Relaxed point defects in Th3Au4Si4 (Immm)

Each is one defect in a periodic cell, named by the atoms that it adds and removes. Nearby atoms may have rearranged, and its site needn't be the most stable one. Unless it was free, the lattice is the bulk crystal's, which may come from another functional.

One Th vacancy (Au20Si20Th14), relaxed in r2SCAN:
54
Lattice="4.2948 8.5404 0 -8.5897 4.2702 0 -2.1474 -6.4053 12.4662" pbc="T T T"
Th -4.29 4.27 0.009
Th -0.003 4.269 0.008
Th 0 8.543 0.02
Si -2.135 2.135 1.187
Si -6.446 6.403 1.186
Si -2.162 6.405 1.186
Si 2.131 6.402 1.172
Si -2.125 10.679 1.173
Au -2.147 -0.007 2.385
Au -6.453 4.266 2.396
Au -2.139 4.271 2.401
Au 2.158 4.274 2.389
Au -2.163 8.543 2.385
Th -8.588 2.137 3.632
Th 0.003 2.129 3.646
Th -4.3 6.403 3.645
Th -4.295 2.141 3.659
Th -0.001 6.405 3.652
Si -2.14 0 4.809
Si -6.445 4.27 4.822
Si -2.153 4.274 4.821
Si 2.144 4.271 4.813
Si -2.144 8.547 4.81
Au -2.131 -2.146 6.233
Au -4.274 0.011 6.239
Au -0.002 -0.006 6.228
Au -6.441 2.132 6.22
Au -2.145 2.136 6.238
Au -4.299 4.273 6.239
Au -0.017 4.253 6.243
Au -6.445 6.409 6.219
Au -2.162 6.424 6.233
Au -4.296 8.539 6.232
Si -4.295 -2.137 7.642
Si 0.042 2.086 7.659
Si -8.542 2.17 7.656
Si -4.337 2.178 7.66
Si -4.34 6.37 7.656
Th -6.445 0.021 8.801
Th -2.115 -0.005 8.802
Th 2.15 4.249 8.801
Th -2.179 4.276 8.803
Au -4.289 -2.134 10.054
Au -8.658 2.132 10.068
Au -4.212 2.122 10.075
Au -0.075 2.148 10.074
Au -4.224 6.409 10.069
Si -4.289 -4.259 11.286
Si -8.592 0.001 11.293
Si -4.307 -0.011 11.287
Si -0.002 0.003 11.271
Si -4.297 4.268 11.272
Th -6.447 2.151 12.441
Th -6.438 6.388 12.44

One Au vacancy (Au19Si20Th15), relaxed in r2SCAN:
54
Lattice="4.2948 8.5404 0 -8.5897 4.2702 0 -2.1474 -6.4053 12.4662" pbc="T T T"
Th 0.002 4.276 0.001
Th -4.295 12.806 0.002
Si -2.137 2.141 1.19
Si -6.448 6.406 1.191
Si -2.146 6.405 1.185
Si 2.158 6.401 1.184
Si -2.15 10.672 1.182
Au -2.205 0 2.393
Au -6.397 4.266 2.396
Au -2.141 4.272 2.414
Au 2.144 4.27 2.416
Au -2.163 8.54 2.409
Th -4.297 2.136 3.658
Th 0.002 2.105 3.686
Th -8.594 2.166 3.684
Th -4.3 6.397 3.659
Th 0.004 6.413 3.658
Si -2.05 0.006 4.829
Si -6.538 4.269 4.831
Si -2.129 4.257 4.836
Si 2.148 4.275 4.842
Si -2.165 8.561 4.832
Au -2.066 -2.04 6.226
Au -4.319 0.032 6.211
Au -2.051 2.053 6.236
Au -6.541 2.222 6.235
Au -4.271 4.233 6.213
Au -6.523 6.317 6.226
Au -2.148 6.41 6.229
Au 0.037 4.286 6.268
Au -4.331 8.518 6.268
Si -4.279 -2.123 7.628
Si 0.006 2.022 7.633
Si -4.297 2.132 7.626
Si -8.598 2.239 7.63
Si -4.311 6.386 7.632
Th -6.45 0.006 8.809
Th -2.11 0.002 8.786
Th -6.479 4.268 8.79
Th -2.138 4.263 8.807
Th 2.148 4.269 8.814
Au -4.289 -2.133 10.049
Au -4.293 2.135 10.049
Au -8.586 2.11 10.073
Au 0.005 2.161 10.076
Au -4.286 6.406 10.053
Si -4.293 -4.256 11.289
Si -8.594 -0.011 11.29
Si -4.295 0.001 11.272
Si -0.004 -0.001 11.279
Si -4.305 4.269 11.272
Th -6.438 -2.135 12.462
Th -6.445 2.131 12.464
Th -2.153 2.138 12.462

One Si vacancy (Au20Si19Th15), relaxed in r2SCAN:
54
Lattice="4.2948 8.5404 0 -8.5897 4.2702 0 -2.1474 -6.4053 12.4662" pbc="T T T"
Th -8.578 4.273 0.012
Th -4.308 4.263 0.013
Th 0.017 4.263 0.004
Th -4.295 8.541 0.001
Th -0.015 8.55 0.001
Si -2.148 2.134 1.194
Si -6.44 6.403 1.185
Si -2.149 6.391 1.189
Si 2.15 6.42 1.189
Si -2.153 10.678 1.185
Au -2.19 0.011 2.412
Au -2.109 4.259 2.41
Au 2.168 4.293 2.401
Au -2.166 8.518 2.401
Au -6.441 4.271 2.465
Th 0 6.403 3.649
Th 0.05 2.099 3.657
Th -8.542 2.165 3.658
Th -4.343 2.174 3.661
Th -4.34 6.376 3.662
Si -2.095 -0.002 4.829
Si 2.14 4.207 4.827
Si -2.195 4.273 4.827
Si -2.142 8.603 4.826
Au -2.17 -2.158 6.224
Au -4.268 -0.028 6.232
Au 0.079 0.013 6.174
Au -2.144 2.137 6.246
Au -6.46 2.24 6.176
Au -4.366 4.259 6.179
Au -0.026 4.29 6.24
Au -6.423 6.302 6.179
Au -2.126 6.428 6.225
Au -4.295 8.539 6.254
Si -4.322 2.132 7.611
Si 0.028 2.13 7.629
Si -8.589 2.166 7.616
Si -4.292 6.377 7.626
Si -4.297 -2.138 7.672
Th -6.45 0.01 8.809
Th -2.144 0.003 8.808
Th -6.439 4.272 8.78
Th -2.15 4.266 8.822
Th 2.158 4.26 8.811
Au -8.588 2.143 10.049
Au -4.289 2.129 10.046
Au -4.295 -2.137 10.085
Au 0.007 2.134 10.07
Au -4.284 6.408 10.064
Si -4.301 -4.274 11.288
Si -8.585 0.01 11.279
Si -4.29 0.003 11.28
Si -0.004 0 11.282
Si -4.305 4.263 11.281
